Relaxed structures: P4/mmm CoPt(001) on Ibam Ti6Ge5(010)

6 cells of CoPt(001) on 1 of Ti6Ge5(010), with [100] along [001]; the film is strained by −1.2% and −2.7% in the plane and +2.1% along its normal. The learned potential PET-MAD placed the film on the substrate, for up to three pairs of terminations. DFT then relaxed up to 6 Å on each side of the interface, with the rest of the substrate held and the rest of the film rigid, and the same atoms of each slab alone.

The interface (24 Co, 20 Ge, 24 Pt and 24 Ti atoms), relaxed in r2SCAN+rVV10:
92
Lattice="5.2019 0 0 0 7.916 0 0 0 43.2" pbc="T T F"
Ge 3.905 0.007 6.511
Ge 1.305 7.912 6.51
Ti 2.598 2.16 7.128
Ti 5.198 5.759 7.127
Ge 5.2 3.044 7.179
Ge 2.603 4.876 7.181
Ti 0.001 0.971 8.742
Ti 2.604 6.945 8.742
Ti 1.301 3.961 9.305
Ti 3.902 3.955 9.309
Ge 2.599 1.6 9.665
Ge 0 6.315 9.665
Ge 0.003 2.409 11.033
Ge 2.602 5.505 11.034
Ti 1.3 0 11.325
Ti 3.901 0 11.325
Ti 2.601 3.061 12.161
Ti 0 4.855 12.161
Ge 2.601 0.768 13.408
Ge 0 7.148 13.408
Ti 0 1.917 13.491
Ti 2.601 5.999 13.491
Ge 1.3 3.958 14.549
Ge 3.901 3.958 14.549
Ti 2.601 1.917 15.607
Ti 0 5.999 15.607
Ge 0 0.768 15.69
Ge 2.601 7.148 15.69
Ti 0.001 3.053 16.944
Ti 2.602 4.863 16.944
Ti 1.301 0 17.77
Ti 3.902 0 17.77
Ge 2.602 2.392 18.088
Ge 0.001 5.525 18.088
Ge 0.001 1.605 19.4
Ge 2.602 6.311 19.4
Ti 1.302 3.958 19.782
Ti 3.903 3.958 19.782
Ti 2.602 0.832 20.432
Ti 0.001 7.084 20.432
Ti 0.002 2.371 21.837
Ti 2.603 5.546 21.837
Ge 2.603 2.837 21.898
Ge 0.002 5.08 21.898
Co 1.373 1.173 23.419
Co 3.834 1.173 23.42
Co 1.232 6.746 23.419
Co 3.974 6.746 23.418
Co 1.303 3.958 23.538
Co 3.904 3.958 23.538
Pt 0.003 2.596 25.278
Pt 2.604 2.63 25.348
Pt 0.002 5.288 25.347
Pt 2.603 5.322 25.276
Pt 0.003 0.009 25.423
Pt 2.604 7.909 25.422
Co 1.303 3.959 27.22
Co 3.904 3.959 27.22
Co 1.302 1.351 27.25
Co 3.905 1.351 27.25
Co 1.305 6.567 27.25
Co 3.902 6.567 27.25
Pt 0.003 0.001 29.131
Pt 2.604 0.001 29.131
Pt 0.003 2.64 29.131
Pt 2.604 2.64 29.131
Pt 0.003 5.278 29.131
Pt 2.604 5.278 29.131
Co 1.303 1.32 31.026
Co 3.904 1.32 31.026
Co 1.303 3.959 31.026
Co 3.904 3.959 31.026
Co 1.303 6.598 31.026
Co 3.904 6.598 31.026
Pt 0.003 0.001 32.922
Pt 2.604 0.001 32.922
Pt 0.003 2.64 32.922
Pt 2.604 2.64 32.922
Pt 0.003 5.278 32.922
Pt 2.604 5.278 32.922
Co 1.303 1.32 34.817
Co 3.904 1.32 34.817
Co 1.303 3.959 34.817
Co 3.904 3.959 34.817
Co 1.303 6.598 34.817
Co 3.904 6.598 34.817
Pt 0.003 0.001 36.712
Pt 2.604 0.001 36.712
Pt 0.003 2.64 36.712
Pt 2.604 2.64 36.712
Pt 0.003 5.278 36.712
Pt 2.604 5.278 36.712

The slab of Ibam Ti6Ge5(010) alone (20 Ge and 24 Ti atoms), relaxed in r2SCAN+rVV10:
44
Lattice="5.2019 0 0 0 7.916 0 0 0 28.8" pbc="T T F"
Ge 3.905 0.007 6.648
Ge 1.305 7.912 6.648
Ti 2.598 2.16 7.266
Ge 5.2 3.044 7.317
Ge 2.603 4.876 7.319
Ti 5.198 5.759 7.265
Ti 0.001 0.971 8.879
Ti 2.604 6.945 8.88
Ti 1.301 3.961 9.443
Ti 3.902 3.955 9.447
Ge 2.599 1.6 9.803
Ge 0 6.315 9.802
Ge 0.003 2.409 11.171
Ge 2.602 5.505 11.172
Ti 1.3 0 11.463
Ti 3.901 0 11.463
Ti 2.601 3.061 12.299
Ti 0 4.855 12.299
Ge 2.601 0.768 13.546
Ge 0 7.148 13.546
Ti 0 1.917 13.629
Ti 2.601 5.999 13.629
Ge 1.3 3.958 14.687
Ge 3.901 3.958 14.687
Ti 2.601 1.917 15.745
Ti 0 5.999 15.745
Ge 0 0.768 15.828
Ge 2.601 7.148 15.828
Ti 0 3.047 17.081
Ti 2.601 4.869 17.081
Ti 1.3 0 17.93
Ti 3.901 0 17.93
Ge 2.601 2.436 18.2
Ge 0 5.479 18.2
Ge 0 1.573 19.672
Ge 2.601 6.342 19.669
Ti 1.3 3.958 19.973
Ti 3.902 3.958 19.974
Ti 2.601 0.954 20.411
Ti 0.001 6.961 20.411
Ti 2.602 5.34 22.048
Ti 0 2.577 22.05
Ge 2.601 2.783 22.154
Ge 0 5.135 22.156

The strained slab of P4/mmm CoPt(001) alone (24 Co and 24 Pt atoms), relaxed in r2SCAN+rVV10:
48
Lattice="5.2019 0 0 0 7.916 0 0 0 26.88" pbc="T T F"
Co 1.303 1.32 6.836
Co 3.904 1.32 6.836
Co 1.303 3.958 6.836
Co 3.904 3.958 6.836
Co 1.303 6.597 6.836
Co 3.904 6.597 6.836
Pt 0.002 0 8.698
Pt 2.603 0 8.698
Pt 0.002 2.639 8.698
Pt 2.603 2.639 8.698
Pt 0.002 5.278 8.698
Pt 2.603 5.278 8.698
Co 1.303 1.32 10.59
Co 3.904 1.32 10.59
Co 1.303 3.958 10.59
Co 3.904 3.958 10.59
Co 1.303 6.597 10.59
Co 3.904 6.597 10.59
Pt 0.002 0 12.492
Pt 2.603 0 12.492
Pt 0.002 2.639 12.492
Pt 2.603 2.639 12.492
Pt 0.002 5.278 12.492
Pt 2.603 5.278 12.492
Co 1.303 1.32 14.388
Co 3.904 1.32 14.388
Co 1.303 3.958 14.388
Co 3.904 3.958 14.388
Co 1.303 6.597 14.388
Co 3.904 6.597 14.388
Pt 0.002 0 16.283
Pt 2.603 0 16.283
Pt 0.002 2.639 16.283
Pt 2.603 2.639 16.283
Pt 0.002 5.278 16.283
Pt 2.603 5.278 16.283
Co 1.303 1.32 18.178
Co 3.904 1.32 18.178
Co 1.303 3.958 18.178
Co 3.904 3.958 18.178
Co 1.303 6.597 18.178
Co 3.904 6.597 18.178
Pt 0.002 0 20.074
Pt 2.603 0 20.074
Pt 0.002 2.639 20.074
Pt 2.603 2.639 20.074
Pt 0.002 5.278 20.074
Pt 2.603 5.278 20.074

The interface (24 Co, 20 Ge, 24 Pt and 24 Ti atoms), relaxed in r2SCAN+rVV10:
92
Lattice="5.2019 0 0 0 7.916 0 0 0 43.2" pbc="T T F"
Ge 0.005 2.789 6.526
Ge 2.602 5.13 6.52
Ti 2.605 2.583 6.647
Ti 0 5.338 6.652
Ti 0 0.961 8.276
Ti 2.6 6.952 8.273
Ti 1.301 3.962 8.746
Ti 3.902 3.958 8.748
Ge 2.601 1.57 9.017
Ge 5.201 6.345 9.021
Ge 0.002 2.418 10.483
Ge 2.601 5.497 10.484
Ti 1.299 0.001 10.747
Ti 3.901 0 10.747
Ti 2.601 3.061 11.593
Ti 0 4.855 11.593
Ge 2.601 0.768 12.841
Ge 0 7.148 12.841
Ti 0 1.917 12.923
Ti 2.601 5.999 12.923
Ge 1.3 3.958 13.981
Ge 3.901 3.958 13.981
Ti 2.601 1.917 15.04
Ti 0 5.999 15.04
Ge 0 0.768 15.122
Ge 2.601 7.148 15.122
Ti 0 3.061 16.37
Ti 2.601 4.855 16.37
Ti 1.301 0 17.198
Ti 3.902 0 17.198
Ge 2.601 2.456 17.489
Ge 0 5.46 17.489
Ge 0.001 1.636 18.827
Ge 2.602 6.28 18.827
Ti 1.301 3.958 19.318
Ti 3.902 3.958 19.318
Ti 2.602 1 19.666
Ti 0.001 6.916 19.666
Ti 0 2.245 21.428
Ti 2.601 5.67 21.427
Ge 2.601 2.953 21.481
Ge 0 4.963 21.481
Ge 1.302 0.001 21.683
Ge 3.903 7.915 21.683
Co 1.299 3.957 23.402
Co 3.9 3.958 23.402
Co 1.264 1.4 23.576
Co 3.932 1.4 23.576
Co 1.331 6.514 23.575
Co 3.866 6.515 23.576
Pt 2.599 0.009 25.401
Pt 5.199 2.647 25.42
Pt 2.598 2.661 25.377
Pt 2.598 5.267 25.419
Pt 5.199 5.253 25.377
Pt 5.199 7.905 25.401
Co 1.296 1.323 27.291
Co 3.9 1.323 27.29
Co 1.298 3.957 27.302
Co 3.898 3.957 27.302
Co 1.299 6.591 27.29
Co 3.897 6.591 27.29
Pt 2.598 2.638 29.185
Pt 5.199 2.638 29.185
Pt 2.598 5.276 29.185
Pt 5.199 5.276 29.185
Pt 2.598 7.915 29.185
Pt 5.199 7.915 29.185
Co 1.297 1.318 31.08
Co 3.898 1.318 31.08
Co 1.297 3.957 31.08
Co 3.898 3.957 31.08
Co 1.297 6.596 31.08
Co 3.898 6.596 31.08
Pt 2.598 2.638 32.976
Pt 5.199 2.638 32.976
Pt 2.598 5.276 32.976
Pt 5.199 5.276 32.976
Pt 2.598 7.915 32.976
Pt 5.199 7.915 32.976
Co 1.297 1.318 34.871
Co 3.898 1.318 34.871
Co 1.297 3.957 34.871
Co 3.898 3.957 34.871
Co 1.297 6.596 34.871
Co 3.898 6.596 34.871
Pt 2.598 2.638 36.767
Pt 5.199 2.638 36.767
Pt 2.598 5.276 36.767
Pt 5.199 5.276 36.767
Pt 2.598 7.915 36.767
Pt 5.199 7.915 36.767

The slab of Ibam Ti6Ge5(010) alone (20 Ge and 24 Ti atoms), relaxed in r2SCAN+rVV10:
44
Lattice="5.2019 0 0 0 7.916 0 0 0 28.8" pbc="T T F"
Ge 2.602 5.13 6.65
Ge 0.005 2.789 6.655
Ti 2.605 2.583 6.777
Ti 0 5.338 6.782
Ti 0 0.961 8.405
Ti 2.6 6.952 8.402
Ti 1.301 3.962 8.876
Ti 3.902 3.958 8.877
Ge 2.601 1.57 9.147
Ge 5.201 6.345 9.15
Ge 0.002 2.418 10.612
Ge 2.601 5.497 10.613
Ti 1.299 0.001 10.877
Ti 3.901 0 10.877
Ti 2.601 3.061 11.723
Ti 0 4.855 11.723
Ge 2.601 0.768 12.97
Ge 0 7.148 12.97
Ti 0 1.917 13.053
Ti 2.601 5.999 13.053
Ge 1.3 3.958 14.111
Ge 3.901 3.958 14.111
Ti 2.601 1.917 15.169
Ti 0 5.999 15.169
Ge 0 0.768 15.252
Ge 2.601 7.148 15.252
Ti 0 3.061 16.499
Ti 2.601 4.855 16.499
Ti 1.3 0 17.342
Ti 3.901 0 17.342
Ge 2.601 2.426 17.643
Ge 0 5.49 17.643
Ge 0 1.609 18.995
Ge 2.601 6.307 18.994
Ti 1.3 3.958 19.407
Ti 3.901 3.958 19.407
Ti 2.601 0.972 19.896
Ti 0 6.944 19.896
Ti 0 2.161 21.54
Ge 2.601 3.042 21.541
Ge 0 4.874 21.54
Ti 2.601 5.755 21.54
Ge 1.301 0.001 22.127
Ge 3.901 0 22.126

The interface (24 Co, 20 Ge, 24 Pt and 24 Ti atoms), relaxed in r2SCAN+rVV10:
92
Lattice="5.2019 0 0 0 7.916 0 0 0 44.8" pbc="T T F"
Ge 3.905 0.007 7.16
Ge 1.305 7.912 7.16
Ti 2.598 2.16 7.777
Ge 5.2 3.044 7.828
Ge 2.603 4.876 7.83
Ti 5.198 5.759 7.776
Ti 0.001 0.971 9.391
Ti 2.604 6.945 9.391
Ti 1.301 3.961 9.954
Ti 3.902 3.955 9.958
Ge 2.599 1.6 10.314
Ge 0 6.315 10.314
Ge 0.003 2.409 11.682
Ge 2.602 5.505 11.684
Ti 1.3 0 11.974
Ti 3.901 0 11.974
Ti 2.601 3.061 12.81
Ti 0 4.855 12.81
Ge 2.601 0.768 14.058
Ti 0 1.917 14.14
Ti 2.601 5.999 14.14
Ge 0 7.148 14.058
Ge 1.3 3.958 15.198
Ge 3.901 3.958 15.198
Ge 0 0.768 16.339
Ti 2.601 1.917 16.257
Ti 0 5.999 16.257
Ge 2.601 7.148 16.339
Ti 0.001 3.053 17.593
Ti 2.601 4.864 17.592
Ti 1.301 0 18.414
Ti 3.901 0 18.414
Ge 2.601 2.404 18.722
Ge 0 5.512 18.723
Ge 0 1.601 20.06
Ge 2.601 6.315 20.061
Ti 1.3 3.958 20.439
Ti 3.901 3.958 20.44
Ti 2.601 0.876 20.993
Ti 0.001 7.04 20.994
Ti 5.201 2.283 22.512
Ge 2.6 2.858 22.537
Ge 0 5.057 22.538
Ti 2.601 5.631 22.512
Pt 1.308 1.274 24.411
Pt 3.893 1.274 24.412
Pt 1.3 3.956 24.433
Pt 3.901 3.956 24.433
Pt 1.291 6.639 24.412
Pt 3.909 6.639 24.413
Co 5.201 0.042 26.326
Co 2.6 2.621 26.285
Co 5.201 2.598 26.294
Co 2.6 5.314 26.294
Co 5.201 5.291 26.285
Co 2.6 7.871 26.326
Pt 1.302 1.318 28.201
Pt 3.899 1.318 28.201
Pt 1.3 3.956 28.182
Pt 3.901 3.956 28.182
Pt 1.298 6.594 28.201
Pt 3.903 6.594 28.2
Co 2.6 2.637 30.088
Co 5.201 2.637 30.088
Co 2.6 5.275 30.088
Co 5.201 5.275 30.088
Co 2.6 7.914 30.088
Co 5.201 7.914 30.088
Pt 1.3 1.317 31.984
Pt 3.901 1.317 31.984
Pt 1.3 3.956 31.984
Pt 3.901 3.956 31.984
Pt 1.3 6.595 31.984
Pt 3.901 6.595 31.984
Co 2.6 2.637 33.879
Co 5.201 2.637 33.879
Co 2.6 5.275 33.879
Co 5.201 5.275 33.879
Co 2.6 7.914 33.879
Co 5.201 7.914 33.879
Pt 1.3 1.317 35.775
Pt 3.901 1.317 35.775
Pt 1.3 3.956 35.775
Pt 3.901 3.956 35.775
Pt 1.3 6.595 35.775
Pt 3.901 6.595 35.775
Co 2.6 2.637 37.67
Co 5.201 2.637 37.67
Co 2.6 5.275 37.67
Co 5.201 5.275 37.67
Co 2.6 7.914 37.67
Co 5.201 7.914 37.67

The strained slab of P4/mmm CoPt(001) alone (24 Co and 24 Pt atoms), relaxed in r2SCAN+rVV10:
48
Lattice="5.2019 0 0 0 7.916 0 0 0 26.88" pbc="T T F"
Pt 1.303 1.316 6.86
Pt 3.904 1.316 6.86
Pt 1.303 3.955 6.86
Pt 3.904 3.955 6.86
Pt 1.303 6.593 6.86
Pt 3.904 6.593 6.86
Co 0.002 2.635 8.681
Co 2.603 2.635 8.681
Co 0.002 5.274 8.681
Co 2.603 5.274 8.681
Co 0.002 7.913 8.681
Co 2.603 7.913 8.681
Pt 1.303 1.316 10.611
Pt 3.904 1.316 10.611
Pt 1.303 3.954 10.611
Pt 3.904 3.954 10.611
Pt 1.303 6.593 10.611
Pt 3.904 6.593 10.611
Co 0.002 2.635 12.492
Co 2.603 2.635 12.492
Co 0.002 5.274 12.492
Co 2.603 5.274 12.492
Co 0.002 7.912 12.492
Co 2.603 7.912 12.492
Pt 1.302 1.316 14.388
Pt 3.903 1.316 14.388
Pt 1.302 3.954 14.388
Pt 3.903 3.954 14.388
Pt 1.302 6.593 14.388
Pt 3.903 6.593 14.388
Co 0.002 2.635 16.283
Co 2.603 2.635 16.283
Co 0.002 5.274 16.283
Co 2.603 5.274 16.283
Co 0.002 7.912 16.283
Co 2.603 7.912 16.283
Pt 1.302 1.316 18.178
Pt 3.903 1.316 18.178
Pt 1.302 3.954 18.178
Pt 3.903 3.954 18.178
Pt 1.302 6.593 18.178
Pt 3.903 6.593 18.178
Co 0.002 2.635 20.074
Co 2.603 2.635 20.074
Co 0.002 5.274 20.074
Co 2.603 5.274 20.074
Co 0.002 7.912 20.074
Co 2.603 7.912 20.074
